Relaxed structures from a DFT study of the etch step (*O)3SiF + H2O(g) + H2O(g) → (*O)2SiF(OH) + *OH + H2O(g) (H2O breaking the Si-O back bond, with a second H2O as the proton's relay) on amorphous SiO2 with 4.1 OH per nm²

They can include metastable forms, forms that only their symmetry keeps from distorting, and reference structures, such as a clean host or a free molecule. Many lattices were held, and may come from another functional. Learned potentials proposed many of the starting structures, and made any amorphous part.

A slab (1 F, 15 H, 61 O and 29 Si atoms), relaxed in r2SCAN+rVV10 with the first 34 atoms held:
106
Lattice="12.0481 0 0 -0.1842 12.0409 0 0 0 25" pbc="T T F"
H 6.495 8.504 6
H 1.397 2.37 6.221
H 5.891 4.253 6.189
H 11.44 11.547 6.235
O 0.269 11.591 6.618
O 0.771 2.226 6.933
O 8.161 3.645 7.092
H 10.633 4.226 7.212
Si 6.606 3.958 7.436
Si 6.571 8.685 7.449
Si 0.771 0.764 7.654
O 7.192 10.182 7.744
H 2.94 4.14 7.884
Si 9.444 3.98 8.027
O 5.941 2.668 8.148
O 7.549 7.546 8.092
O 5.076 8.57 8.086
O 2.237 0.405 8.21
O 6.488 5.182 8.481
O 9.145 0.083 8.704
O 11.695 0.874 8.784
O 9.067 5.368 8.81
O 3.884 10.753 8.875
O 9.703 2.679 8.951
Si 7.654 6.183 8.968
Si 7.948 10.878 9.001
Si 3.326 0.06 9.347
Si 10.2 1.178 9.301
Si 4.285 9.267 9.312
O 8.806 9.659 9.647
O 2.968 8.441 9.835
O 6.863 11.426 10.101
O 5.329 9.28 10.562
O 2.308 11.819 10.685
Si 3.016 4.288 9.33
O 3.002 5.885 9.467
O 4.471 1.165 9.662
Si 5.372 2.514 9.672
O 4.386 3.746 9.991
O 1.806 3.579 10.151
O 7.349 6.426 10.547
Si 2.852 7.02 10.572
O 6.539 2.626 10.802
O 10.379 1.094 10.901
Si 9.194 9.487 11.211
O 1.405 6.802 11.281
O 10.691 10.013 11.438
O 11.753 3.264 11.598
O 4.131 7.028 11.583
O 9.068 3.199 11.718
Si 1.32 3.303 11.674
O 9.026 7.976 11.735
Si 7.114 11.508 11.71
Si 10.455 2.362 11.915
Si 4.965 8.4 11.91
O 8.004 0.872 11.997
Si 7.643 2.442 11.988
Si 7.678 7.098 11.977
Si 2.013 0.287 12.138
O 8.169 10.361 12.095
O 1.984 1.918 12.23
O 0.321 11.822 12.36
O 6.408 7.989 12.494
O 1.728 4.575 12.633
Si 1.174 6.106 12.73
Si 11.426 10.587 12.75
O 5.868 11.386 12.741
O 3.972 9.251 12.856
O 7.989 6.096 13.204
O 11.7 6.102 13.323
O 0.252 9.337 13.291
O 2.743 11.611 13.271
O 10.654 1.822 13.423
O 7.207 2.804 13.486
O 1.93 7.152 13.74
O 10.34 11.18 13.819
Si 3.372 10.276 13.956
Si 1.136 8.465 14.331
Si 10.191 0.636 14.416
Si 5.948 11.375 14.4
O 8.653 0.87 14.797
Si 8.199 6.464 14.786
Si 11.358 6.402 14.903
H 7.477 8.738 14.927
O 2.265 9.489 14.87
O 7.172 10.413 14.89
O 4.572 10.712 14.925
O 6.243 0.797 15.012
Si 7.313 2.052 14.958
H 7.974 10.943 15.013
O 9.787 6.388 15.126
O 7.562 7.83 15.277
O 0.046 7.804 15.355
H 6.66 4.94 15.503
O 11.164 0.733 15.745
F 6.166 3.039 15.664
O 7.534 5.299 15.716
O -0.065 5.211 15.845
O 8.419 2.946 15.993
H 11.397 11.957 16.03
H 8.122 3.902 16.074
H 0.798 5.383 16.234
H 9.421 2.886 16.328
H 11.183 3.795 16.527
H 11.156 2.222 16.623
O 10.698 3.037 16.912

A slab (1 F, 15 H, 61 O and 29 Si atoms), relaxed in r2SCAN+rVV10 with the first 34 atoms held:
106
Lattice="12.0481 0 0 -0.1842 12.0409 0 0 0 25" pbc="T T F"
H 6.495 8.504 6
H 1.397 2.37 6.221
H 5.891 4.253 6.189
H 11.44 11.547 6.235
O 0.269 11.591 6.618
O 0.771 2.226 6.933
O 8.161 3.645 7.092
H 10.633 4.226 7.212
Si 6.606 3.958 7.436
Si 6.571 8.685 7.449
Si 0.771 0.764 7.654
O 7.192 10.182 7.744
H 2.94 4.14 7.884
Si 9.444 3.98 8.027
O 5.941 2.668 8.148
O 7.549 7.546 8.092
O 5.076 8.57 8.086
O 2.237 0.405 8.21
O 6.488 5.182 8.481
O 9.145 0.083 8.704
O 11.695 0.874 8.784
O 9.067 5.368 8.81
O 3.884 10.753 8.875
O 9.703 2.679 8.951
Si 7.654 6.183 8.968
Si 7.948 10.878 9.001
Si 3.326 0.06 9.347
Si 10.2 1.178 9.301
Si 4.285 9.267 9.312
O 8.806 9.659 9.647
O 2.968 8.441 9.835
O 6.863 11.426 10.101
O 5.329 9.28 10.562
O 2.308 11.819 10.685
Si 2.948 4.264 9.351
O 2.98 5.862 9.492
Si 5.346 2.514 9.643
O 4.481 1.148 9.657
O 4.316 3.698 10.006
O 1.711 3.576 10.183
O 7.378 6.42 10.556
Si 2.874 7.021 10.582
O 6.601 2.659 10.653
O 10.279 1.041 10.901
Si 9.26 9.516 11.201
O 1.448 6.793 11.326
O 10.803 9.909 11.422
O 4.162 7.04 11.577
Si 1.272 3.24 11.721
O 9.032 8.018 11.734
Si 7.128 11.511 11.72
O 11.708 3.072 11.805
O 9.031 3.144 11.905
Si 4.986 8.418 11.92
Si 10.363 2.191 12.04
Si 7.528 2.499 11.963
Si 7.698 7.128 11.976
O 7.83 0.933 12.133
O 8.339 10.509 12.069
Si 2.049 0.264 12.151
O 2.024 1.893 12.248
O 0.363 11.769 12.323
O 6.437 8.027 12.471
O 1.687 4.52 12.661
Si 11.638 10.411 12.704
O 5.901 11.249 12.737
Si 1.225 6.078 12.759
O 4.01 9.244 12.9
O 0.573 9.19 13.107
O 8.006 6.174 13.246
O 6.722 3.036 13.253
O 11.743 6.142 13.326
O 2.775 11.601 13.286
O 10.408 1.474 13.48
O 2.057 7.025 13.806
Si 3.456 10.301 13.995
O 10.708 10.856 13.956
Si 1.318 8.402 14.319
Si 6.074 11.353 14.404
Si 10.48 0.266 14.565
O 6.349 0.897 14.806
Si 6.587 2.463 14.762
Si 8.194 6.716 14.784
Si 11.348 6.507 14.873
O 2.38 9.461 14.915
O 4.628 10.823 14.949
H 7.453 9.059 15.037
O 7.302 10.543 14.953
O 9.794 6.718 15.063
O 7.467 8.042 15.205
O 0.169 7.82 15.332
H 8.312 11.455 15.32
F 5.338 3.208 15.391
O 9.213 0.169 15.503
O 11.702 0.897 15.536
O 7.877 2.973 15.648
H 7.782 3.967 15.757
O 11.712 5.203 15.833
O 7.593 5.534 15.78
H 9.327 2.827 15.994
H 0.597 5.052 16.019
H 10.903 2.15 16.052
H 10.735 3.798 16.071
H 11.945 0.333 16.278
O 10.31 2.935 16.333
H 6.827 5.827 16.283

A slab (1 F, 15 H, 61 O and 29 Si atoms), relaxed in r2SCAN+rVV10 with the first 34 atoms held:
106
Lattice="12.0481 0 0 -0.1842 12.0409 0 0 0 25" pbc="T T F"
H 6.495 8.504 6
H 1.397 2.37 6.221
H 5.891 4.253 6.189
H 11.44 11.547 6.235
O 0.269 11.591 6.618
O 0.771 2.226 6.933
O 8.161 3.645 7.092
H 10.633 4.226 7.212
Si 6.606 3.958 7.436
Si 6.571 8.685 7.449
Si 0.771 0.764 7.654
O 7.192 10.182 7.744
H 2.94 4.14 7.884
Si 9.444 3.98 8.027
O 5.941 2.668 8.148
O 7.549 7.546 8.092
O 5.076 8.57 8.086
O 2.237 0.405 8.21
O 6.488 5.182 8.481
O 9.145 0.083 8.704
O 11.695 0.874 8.784
O 9.067 5.368 8.81
O 3.884 10.753 8.875
O 9.703 2.679 8.951
Si 7.654 6.183 8.968
Si 7.948 10.878 9.001
Si 3.326 0.06 9.347
Si 10.2 1.178 9.301
Si 4.285 9.267 9.312
O 8.806 9.659 9.647
O 2.968 8.441 9.835
O 6.863 11.426 10.101
O 5.329 9.28 10.562
O 2.308 11.819 10.685
Si 2.944 4.266 9.353
O 2.974 5.864 9.497
Si 5.344 2.516 9.643
O 4.481 1.148 9.657
O 4.313 3.699 10.005
O 1.707 3.582 10.189
O 7.374 6.42 10.554
Si 2.871 7.023 10.588
O 6.597 2.665 10.655
O 10.278 1.041 10.901
Si 9.264 9.513 11.201
O 1.448 6.795 11.339
O 10.809 9.899 11.42
O 4.161 7.044 11.58
Si 1.269 3.244 11.728
O 9.027 8.016 11.735
Si 7.133 11.509 11.719
O 11.706 3.069 11.814
O 9.029 3.144 11.909
Si 4.983 8.423 11.921
Si 10.36 2.189 12.043
Si 7.525 2.501 11.964
Si 7.69 7.13 11.972
O 7.827 0.935 12.129
O 8.35 10.514 12.067
Si 2.052 0.269 12.151
O 2.026 1.897 12.249
O 0.365 11.771 12.321
O 6.437 8.039 12.466
O 1.677 4.523 12.672
Si 11.646 10.409 12.699
O 5.914 11.239 12.743
Si 1.224 6.083 12.775
O 4.008 9.251 12.9
O 0.588 9.194 13.105
O 7.975 6.172 13.245
O 6.72 3.032 13.258
O 11.741 6.161 13.342
O 2.78 11.61 13.287
O 10.396 1.466 13.481
O 2.063 7.031 13.815
Si 3.464 10.311 13.997
O 10.715 10.849 13.953
Si 1.332 8.413 14.322
Si 6.09 11.341 14.409
Si 10.487 0.258 14.565
O 6.382 0.884 14.808
Si 6.606 2.451 14.766
Si 8.164 6.744 14.772
Si 11.308 6.581 14.863
O 2.39 9.474 14.921
O 9.767 6.907 14.978
O 7.308 10.521 14.965
O 4.637 10.828 14.951
H 7.382 9.028 15.064
O 7.34 8.009 15.215
O 0.183 7.847 15.343
H 8.33 11.435 15.334
F 5.365 3.184 15.42
O 9.229 0.148 15.515
O 11.715 0.898 15.521
O 7.906 2.963 15.635
H 7.829 3.96 15.733
O 7.684 5.526 15.791
O 11.571 5.284 15.866
H 10.926 2.163 16.036
H 9.335 2.807 15.993
H 10.71 3.812 16.072
H 11.97 0.341 16.264
O 10.32 2.932 16.331
H 0.402 5.23 16.254
H 6.977 5.811 16.38

A slab (1 F, 15 H, 61 O and 29 Si atoms), relaxed in r2SCAN+rVV10 with the first 34 atoms held:
106
Lattice="12.0481 0 0 -0.1842 12.0409 0 0 0 25" pbc="T T F"
H 6.495 8.504 6
H 1.397 2.37 6.221
H 5.891 4.253 6.189
H 11.44 11.547 6.235
O 0.269 11.591 6.618
O 0.771 2.226 6.933
O 8.161 3.645 7.092
H 10.633 4.226 7.212
Si 6.606 3.958 7.436
Si 6.571 8.685 7.449
Si 0.771 0.764 7.654
O 7.192 10.182 7.744
H 2.94 4.14 7.884
Si 9.444 3.98 8.027
O 5.941 2.668 8.148
O 7.549 7.546 8.092
O 5.076 8.57 8.086
O 2.237 0.405 8.21
O 6.488 5.182 8.481
O 9.145 0.083 8.704
O 11.695 0.874 8.784
O 9.067 5.368 8.81
O 3.884 10.753 8.875
O 9.703 2.679 8.951
Si 7.654 6.183 8.968
Si 7.948 10.878 9.001
Si 3.326 0.06 9.347
Si 10.2 1.178 9.301
Si 4.285 9.267 9.312
O 8.806 9.659 9.647
O 2.968 8.441 9.835
O 6.863 11.426 10.101
O 5.329 9.28 10.562
O 2.308 11.819 10.685
Si 2.955 4.269 9.353
O 2.98 5.867 9.497
Si 5.348 2.513 9.642
O 4.482 1.148 9.658
O 4.326 3.703 10.006
O 1.722 3.583 10.184
O 7.355 6.42 10.549
O 6.615 2.642 10.64
Si 2.865 7.022 10.591
O 10.269 1.048 10.905
Si 9.26 9.503 11.201
O 1.449 6.796 11.35
O 10.806 9.876 11.415
O 4.164 7.041 11.577
Si 1.274 3.254 11.723
O 9.009 8.008 11.735
Si 7.145 11.517 11.712
O 11.708 3.095 11.771
O 9.033 3.147 11.909
Si 4.98 8.418 11.918
Si 10.377 2.207 12.039
Si 7.533 2.511 11.963
Si 7.675 7.12 11.966
Si 2.042 0.27 12.15
O 8.342 10.505 12.069
O 7.808 0.94 12.16
O 2.006 1.893 12.237
O 0.362 11.752 12.312
O 6.434 8.038 12.479
O 1.687 4.527 12.669
Si 11.63 10.399 12.699
O 5.92 11.228 12.735
Si 1.233 6.086 12.795
O 4.008 9.252 12.893
O 0.582 9.198 13.117
O 6.72 3.098 13.227
O 7.954 6.133 13.22
O 2.79 11.614 13.278
O 11.765 6.157 13.385
O 10.444 1.508 13.486
O 2.083 7.048 13.815
O 10.656 10.866 13.911
Si 3.446 10.305 13.984
F 4.367 2.551 14.15
Si 1.332 8.414 14.333
Si 6.021 11.427 14.373
Si 5.909 2.487 14.484
Si 10.722 0.323 14.557
Si 8.229 6.666 14.738
O 6.304 0.952 14.761
O 9.767 7.159 14.834
Si 11.276 6.633 14.881
O 2.389 9.485 14.923
O 4.641 10.803 14.94
O 7.263 10.617 15.004
H 7.353 8.765 15.119
O 0.063 0.775 15.278
O 7.251 7.808 15.286
H 8.058 11.152 15.259
O 0.198 7.867 15.361
O 9.475 0.198 15.588
H 6.699 4.192 15.676
O 7.993 5.343 15.693
O 6.242 3.335 15.815
O 11.29 5.394 15.934
H 0.375 0.242 16.013
H 9.207 1.054 16.025
H 0.074 4.962 16.14
H 9.299 3.265 16.174
H 7.905 2.718 16.499
O 8.855 2.542 16.636
H 8.126 5.526 16.63

A slab (1 F, 15 H, 61 O and 29 Si atoms), relaxed in r2SCAN+rVV10 with the first 34 atoms held:
106
Lattice="12.0481 0 0 -0.1842 12.0409 0 0 0 25" pbc="T T F"
H 6.495 8.504 6
H 1.397 2.37 6.221
H 5.891 4.253 6.189
H 11.44 11.547 6.235
O 0.269 11.591 6.618
O 0.771 2.226 6.933
O 8.161 3.645 7.092
H 10.633 4.226 7.212
Si 6.606 3.958 7.436
Si 6.571 8.685 7.449
Si 0.771 0.764 7.654
O 7.192 10.182 7.744
H 2.94 4.14 7.884
Si 9.444 3.98 8.027
O 5.941 2.668 8.148
O 7.549 7.546 8.092
O 5.076 8.57 8.086
O 2.237 0.405 8.21
O 6.488 5.182 8.481
O 9.145 0.083 8.704
O 11.695 0.874 8.784
O 9.067 5.368 8.81
O 3.884 10.753 8.875
O 9.703 2.679 8.951
Si 7.654 6.183 8.968
Si 7.948 10.878 9.001
Si 3.326 0.06 9.347
Si 10.2 1.178 9.301
Si 4.285 9.267 9.312
O 8.806 9.659 9.647
O 2.968 8.441 9.835
O 6.863 11.426 10.101
O 5.329 9.28 10.562
O 2.308 11.819 10.685
Si 3.022 4.299 9.327
O 3.045 5.895 9.461
O 4.473 1.159 9.656
Si 5.362 2.51 9.661
O 4.382 3.74 9.995
O 1.803 3.604 10.143
O 7.306 6.461 10.515
Si 2.859 7.021 10.572
O 6.536 2.609 10.783
O 10.335 1.09 10.903
Si 9.176 9.475 11.223
O 1.406 6.78 11.251
O 11.721 3.274 11.526
O 10.649 10.029 11.504
O 4.126 7.039 11.6
O 9.035 3.176 11.749
Si 1.287 3.314 11.652
O 9.003 7.963 11.744
Si 7.084 11.499 11.71
Si 10.445 2.363 11.912
Si 4.982 8.401 11.925
Si 7.604 2.442 11.988
Si 7.674 7.055 11.965
Si 1.993 0.288 12.134
O 7.951 0.864 12.076
O 8.132 10.343 12.111
O 1.955 1.929 12.215
O 0.3 11.831 12.341
O 6.411 7.934 12.527
O 1.672 4.578 12.635
Si 1.141 6.131 12.718
O 5.826 11.35 12.714
Si 11.397 10.627 12.806
O 4.011 9.249 12.897
O 8.001 5.887 13.01
O 11.671 6.179 13.283
O 0.224 9.381 13.345
O 2.725 11.602 13.257
O 10.732 1.837 13.4
O 7.072 2.817 13.475
O 1.918 7.193 13.697
O 10.331 11.271 13.867
Si 3.36 10.282 13.973
H 7.86 10.203 14.253
H 3.934 6.638 14.425
Si 1.117 8.48 14.356
Si 5.931 11.337 14.375
Si 10.293 0.731 14.494
Si 8.518 5.611 14.52
O 9.219 4.149 14.656
Si 7.371 1.924 14.813
O 6.212 0.813 14.912
O 8.768 1.114 14.888
H 2.165 3.861 14.884
Si 11.254 6.478 14.863
O 9.656 6.725 14.903
O 2.272 9.479 14.881
O 7.148 10.406 14.869
O 4.538 10.767 14.948
H 10.089 4.168 15.096
O 4.226 6.043 15.124
H 5.195 6.028 15.107
O 0.05 7.791 15.369
O 7.192 5.726 15.457
O 2.058 4.437 15.649
H 2.847 5.02 15.611
O 11.251 0.781 15.791
H 0.484 4.895 15.81
O 11.572 5.17 15.76
F 7.203 2.855 16.077
H 7.152 5.096 16.185
H 11.106 1.45 16.463

A slab (1 F, 15 H, 61 O and 29 Si atoms), relaxed in r2SCAN+rVV10 with the first 34 atoms held:
106
Lattice="12.0481 0 0 -0.1842 12.0409 0 0 0 25" pbc="T T F"
H 6.495 8.504 6
H 1.397 2.37 6.221
H 5.891 4.253 6.189
H 11.44 11.547 6.235
O 0.269 11.591 6.618
O 0.771 2.226 6.933
O 8.161 3.645 7.092
H 10.633 4.226 7.212
Si 6.606 3.958 7.436
Si 6.571 8.685 7.449
Si 0.771 0.764 7.654
O 7.192 10.182 7.744
H 2.94 4.14 7.884
Si 9.444 3.98 8.027
O 5.941 2.668 8.148
O 7.549 7.546 8.092
O 5.076 8.57 8.086
O 2.237 0.405 8.21
O 6.488 5.182 8.481
O 9.145 0.083 8.704
O 11.695 0.874 8.784
O 9.067 5.368 8.81
O 3.884 10.753 8.875
O 9.703 2.679 8.951
Si 7.654 6.183 8.968
Si 7.948 10.878 9.001
Si 3.326 0.06 9.347
Si 10.2 1.178 9.301
Si 4.285 9.267 9.312
O 8.806 9.659 9.647
O 2.968 8.441 9.835
O 6.863 11.426 10.101
O 5.329 9.28 10.562
O 2.308 11.819 10.685
Si 3.021 4.298 9.328
O 3.031 5.893 9.467
O 4.472 1.161 9.657
Si 5.361 2.512 9.662
O 4.385 3.745 9.992
O 1.807 3.592 10.141
O 7.305 6.46 10.515
Si 2.852 7.023 10.575
O 6.535 2.61 10.785
O 10.338 1.093 10.902
Si 9.172 9.474 11.224
O 1.4 6.796 11.261
O 11.723 3.281 11.518
O 10.643 10.03 11.508
O 4.122 7.04 11.601
O 9.035 3.177 11.749
Si 1.29 3.316 11.653
O 9 7.962 11.746
Si 7.083 11.5 11.709
Si 10.449 2.37 11.905
Si 4.981 8.4 11.924
Si 7.605 2.44 11.987
Si 7.672 7.051 11.967
Si 1.99 0.289 12.132
O 7.956 0.863 12.068
O 8.127 10.34 12.112
O 1.951 1.928 12.217
O 0.298 11.83 12.339
O 6.408 7.931 12.527
O 1.674 4.584 12.625
Si 1.14 6.13 12.722
O 5.825 11.357 12.715
Si 11.395 10.626 12.808
O 4.011 9.251 12.895
O 7.999 5.883 13.011
O 11.671 6.178 13.291
O 0.226 9.38 13.344
O 2.72 11.602 13.258
O 10.747 1.844 13.391
O 7.075 2.806 13.477
O 1.919 7.187 13.708
O 10.335 11.273 13.878
Si 3.357 10.282 13.971
H 7.853 10.206 14.246
H 3.954 6.519 14.331
Si 1.116 8.477 14.355
Si 5.928 11.336 14.376
Si 10.303 0.75 14.483
Si 8.523 5.603 14.519
O 9.225 4.142 14.645
Si 7.378 1.912 14.813
O 6.211 0.808 14.924
O 8.764 1.08 14.868
Si 11.253 6.478 14.87
O 9.654 6.725 14.905
O 2.269 9.479 14.881
O 7.141 10.396 14.867
O 4.533 10.767 14.947
O 4.234 5.862 14.978
H 5.202 5.894 15.024
H 10.076 4.139 15.122
H 2.159 3.61 15.27
O 0.043 7.8 15.37
O 7.195 5.714 15.457
H 2.845 4.949 15.59
O 11.277 0.977 15.753
O 2.046 4.413 15.787
O 11.567 5.184 15.78
H 0.471 4.893 15.852
F 7.225 2.84 16.081
H 7.166 5.091 16.191
H 11.086 0.542 16.585

A slab (1 F, 15 H, 61 O and 29 Si atoms), relaxed in r2SCAN+rVV10 with the first 34 atoms held:
106
Lattice="12.0481 0 0 -0.1842 12.0409 0 0 0 25" pbc="T T F"
H 6.495 8.504 6
H 1.397 2.37 6.221
H 5.891 4.253 6.189
H 11.44 11.547 6.235
O 0.269 11.591 6.618
O 0.771 2.226 6.933
O 8.161 3.645 7.092
H 10.633 4.226 7.212
Si 6.606 3.958 7.436
Si 6.571 8.685 7.449
Si 0.771 0.764 7.654
O 7.192 10.182 7.744
H 2.94 4.14 7.884
Si 9.444 3.98 8.027
O 5.941 2.668 8.148
O 7.549 7.546 8.092
O 5.076 8.57 8.086
O 2.237 0.405 8.21
O 6.488 5.182 8.481
O 9.145 0.083 8.704
O 11.695 0.874 8.784
O 9.067 5.368 8.81
O 3.884 10.753 8.875
O 9.703 2.679 8.951
Si 7.654 6.183 8.968
Si 7.948 10.878 9.001
Si 3.326 0.06 9.347
Si 10.2 1.178 9.301
Si 4.285 9.267 9.312
O 8.806 9.659 9.647
O 2.968 8.441 9.835
O 6.863 11.426 10.101
O 5.329 9.28 10.562
O 2.308 11.819 10.685
Si 3.022 4.299 9.327
O 3.043 5.894 9.462
O 4.473 1.16 9.656
Si 5.362 2.511 9.661
O 4.383 3.74 9.995
O 1.804 3.602 10.142
O 7.305 6.462 10.515
Si 2.858 7.021 10.572
O 6.536 2.609 10.783
O 10.337 1.09 10.902
Si 9.175 9.475 11.223
O 1.404 6.782 11.252
O 11.722 3.275 11.527
O 10.647 10.029 11.504
O 4.125 7.04 11.601
O 9.036 3.176 11.748
Si 1.288 3.314 11.652
O 9.002 7.964 11.746
Si 7.083 11.501 11.709
Si 10.447 2.363 11.912
Si 4.982 8.402 11.925
Si 7.606 2.441 11.986
Si 7.673 7.055 11.966
Si 1.993 0.287 12.134
O 7.954 0.864 12.075
O 8.128 10.341 12.11
O 1.954 1.928 12.215
O 0.301 11.829 12.341
O 6.41 7.935 12.528
O 1.675 4.579 12.634
Si 1.142 6.131 12.719
O 5.824 11.358 12.712
Si 11.396 10.625 12.806
O 4.012 9.251 12.897
O 7.998 5.887 13.012
O 11.673 6.175 13.286
O 0.222 9.378 13.346
O 2.726 11.603 13.257
O 10.734 1.836 13.399
O 7.073 2.817 13.474
O 1.92 7.193 13.698
O 10.33 11.271 13.865
Si 3.36 10.283 13.974
H 7.842 10.188 14.229
H 3.954 6.632 14.412
Si 1.117 8.479 14.356
Si 5.93 11.344 14.373
Si 10.294 0.73 14.493
Si 8.519 5.61 14.521
O 9.225 4.148 14.648
Si 7.374 1.925 14.812
O 6.211 0.819 14.916
O 8.771 1.119 14.89
H 2.182 3.86 14.912
Si 11.253 6.479 14.864
O 9.655 6.727 14.901
O 2.271 9.481 14.88
O 7.154 10.422 14.862
O 4.538 10.77 14.947
H 10.091 4.168 15.095
H 5.206 6.043 15.129
O 4.236 6.066 15.139
O 0.051 7.79 15.371
O 7.202 5.713 15.472
H 2.854 5.04 15.619
O 2.066 4.455 15.661
O 11.256 0.774 15.789
H 0.482 4.904 15.817
O 11.57 5.173 15.765
F 7.205 2.861 16.075
H 7.135 5.017 16.135
H 11.141 1.468 16.441

A slab (1 F, 15 H, 61 O and 29 Si atoms), relaxed in r2SCAN+rVV10 with the first 34 atoms held:
106
Lattice="12.0481 0 0 -0.1842 12.0409 0 0 0 25" pbc="T T F"
H 6.495 8.504 6
H 1.397 2.37 6.221
H 5.891 4.253 6.189
H 11.44 11.547 6.235
O 0.269 11.591 6.618
O 0.771 2.226 6.933
O 8.161 3.645 7.092
H 10.633 4.226 7.212
Si 6.606 3.958 7.436
Si 6.571 8.685 7.449
Si 0.771 0.764 7.654
O 7.192 10.182 7.744
H 2.94 4.14 7.884
Si 9.444 3.98 8.027
O 5.941 2.668 8.148
O 7.549 7.546 8.092
O 5.076 8.57 8.086
O 2.237 0.405 8.21
O 6.488 5.182 8.481
O 9.145 0.083 8.704
O 11.695 0.874 8.784
O 9.067 5.368 8.81
O 3.884 10.753 8.875
O 9.703 2.679 8.951
Si 7.654 6.183 8.968
Si 7.948 10.878 9.001
Si 3.326 0.06 9.347
Si 10.2 1.178 9.301
Si 4.285 9.267 9.312
O 8.806 9.659 9.647
O 2.968 8.441 9.835
O 6.863 11.426 10.101
O 5.329 9.28 10.562
O 2.308 11.819 10.685
Si 3.019 4.298 9.329
O 3.022 5.894 9.448
O 4.469 1.163 9.661
Si 5.361 2.515 9.66
O 4.386 3.747 9.989
O 1.814 3.59 10.16
O 7.308 6.461 10.515
Si 2.867 7.017 10.569
O 6.543 2.613 10.774
O 10.345 1.096 10.904
Si 9.183 9.477 11.221
O 1.426 6.767 11.275
O 10.659 10.03 11.501
O 11.742 3.265 11.556
O 4.147 7.032 11.569
Si 1.308 3.318 11.676
O 9.007 7.966 11.74
Si 7.094 11.502 11.705
O 9.044 3.18 11.759
Si 10.453 2.365 11.92
Si 4.983 8.388 11.923
Si 7.606 2.45 11.982
Si 7.673 7.061 11.962
Si 2.003 0.278 12.137
O 7.954 0.871 12.07
O 8.147 10.354 12.11
O 1.978 1.922 12.242
O 0.316 11.817 12.369
O 6.423 7.953 12.526
O 1.713 4.566 12.658
O 5.839 11.35 12.714
Si 1.205 6.122 12.751
Si 11.394 10.618 12.814
O 4.008 9.258 12.876
O 8.015 5.902 13.013
O 11.734 6.124 13.342
O 2.762 11.623 13.258
O 10.721 1.835 13.413
O 0.196 9.365 13.377
O 7.061 2.82 13.464
O 1.944 7.214 13.71
O 10.311 11.269 13.858
H 3.14 2.304 14.009
Si 3.375 10.281 13.962
H 7.921 10.298 14.294
Si 1.142 8.485 14.362
Si 5.94 11.337 14.367
Si 10.267 0.725 14.493
O 4.54 5.247 14.472
Si 8.507 5.726 14.547
H 4.229 4.333 14.593
O 9.114 4.229 14.72
Si 7.35 1.943 14.808
O 3.599 2.563 14.818
O 6.179 0.825 14.896
O 8.738 1.112 14.878
H 4.274 1.884 14.949
H 5.414 5.252 14.881
Si 11.283 6.506 14.878
O 9.7 6.803 14.868
O 2.27 9.518 14.877
O 7.163 10.418 14.879
O 4.557 10.752 14.945
H 9.881 4.182 15.309
O 0.106 7.783 15.408
O 7.269 5.957 15.568
H 6.938 6.854 15.683
O 11.2 0.752 15.81
O 11.501 5.222 15.867
F 7.166 2.842 16.08
H 0.342 5.023 16.173
H 10.996 1.357 16.526

A slab (1 F, 11 H, 59 O and 29 Si atoms), relaxed in r2SCAN+rVV10 with the first 34 atoms held:
100
Lattice="12.0481 0 0 -0.1842 12.0409 0 0 0 25" pbc="T T F"
H 6.495 8.504 6
H 1.397 2.37 6.221
H 5.891 4.253 6.189
H 11.44 11.547 6.235
O 0.269 11.591 6.618
O 0.771 2.226 6.933
O 8.161 3.645 7.092
H 10.633 4.226 7.212
Si 6.606 3.958 7.436
Si 6.571 8.685 7.449
Si 0.771 0.764 7.654
O 7.192 10.182 7.744
H 2.94 4.14 7.884
Si 9.444 3.98 8.027
O 5.941 2.668 8.148
O 7.549 7.546 8.092
O 5.076 8.57 8.086
O 2.237 0.405 8.21
O 6.488 5.182 8.481
O 9.145 0.083 8.704
O 11.695 0.874 8.784
O 9.067 5.368 8.81
O 3.884 10.753 8.875
O 9.703 2.679 8.951
Si 7.654 6.183 8.968
Si 7.948 10.878 9.001
Si 3.326 0.06 9.347
Si 10.2 1.178 9.301
Si 4.285 9.267 9.312
O 8.806 9.659 9.647
O 2.968 8.441 9.835
O 6.863 11.426 10.101
O 5.329 9.28 10.562
O 2.308 11.819 10.685
Si 3.014 4.297 9.33
O 3.007 5.892 9.46
O 4.474 1.164 9.661
Si 5.363 2.517 9.669
O 4.388 3.752 9.989
O 1.811 3.583 10.151
O 7.311 6.426 10.53
Si 2.847 7.02 10.576
O 6.525 2.619 10.818
O 10.335 1.087 10.904
Si 9.199 9.467 11.213
O 1.406 6.789 11.283
O 11.733 3.267 11.538
O 10.684 9.994 11.49
O 4.137 7.026 11.574
Si 1.303 3.312 11.67
O 8.998 7.957 11.713
Si 7.103 11.481 11.703
O 9.044 3.174 11.772
Si 10.459 2.358 11.912
Si 4.959 8.399 11.912
Si 7.614 2.435 12.006
Si 7.651 7.079 11.963
Si 2.008 0.283 12.142
O 7.944 0.855 12.076
O 8.182 10.359 12.108
O 1.956 1.916 12.219
O 0.325 11.795 12.362
O 6.408 8 12.496
O 1.694 4.574 12.637
O 5.853 11.295 12.712
Si 1.17 6.121 12.753
Si 11.436 10.569 12.799
O 3.965 9.254 12.853
O 7.933 6.019 13.138
O 11.707 6.158 13.342
O 0.254 9.322 13.339
O 2.756 11.617 13.269
O 10.725 1.825 13.403
O 7.159 2.766 13.539
O 1.969 7.171 13.719
O 10.366 11.21 13.87
Si 3.355 10.268 13.96
H 7.96 10.258 14.323
Si 1.164 8.445 14.367
Si 5.949 11.23 14.36
Si 10.36 0.687 14.477
Si 8.259 6.374 14.708
O 9.693 7.143 14.731
Si 7.422 1.789 14.818
O 7.136 10.223 14.829
O 6.261 0.692 14.925
O 8.812 0.975 14.882
Si 11.2 6.575 14.863
O 2.272 9.495 14.891
O 4.562 10.676 14.941
H 6.998 8.196 15.191
O 7.103 7.255 15.395
O 0.125 7.777 15.412
O 8.506 5.005 15.536
O 11.341 0.907 15.737
H 7.785 4.446 15.841
O 11.304 5.323 15.868
H 10.469 4.858 16.018
F 7.295 2.706 16.103
H 11.393 0.244 16.428
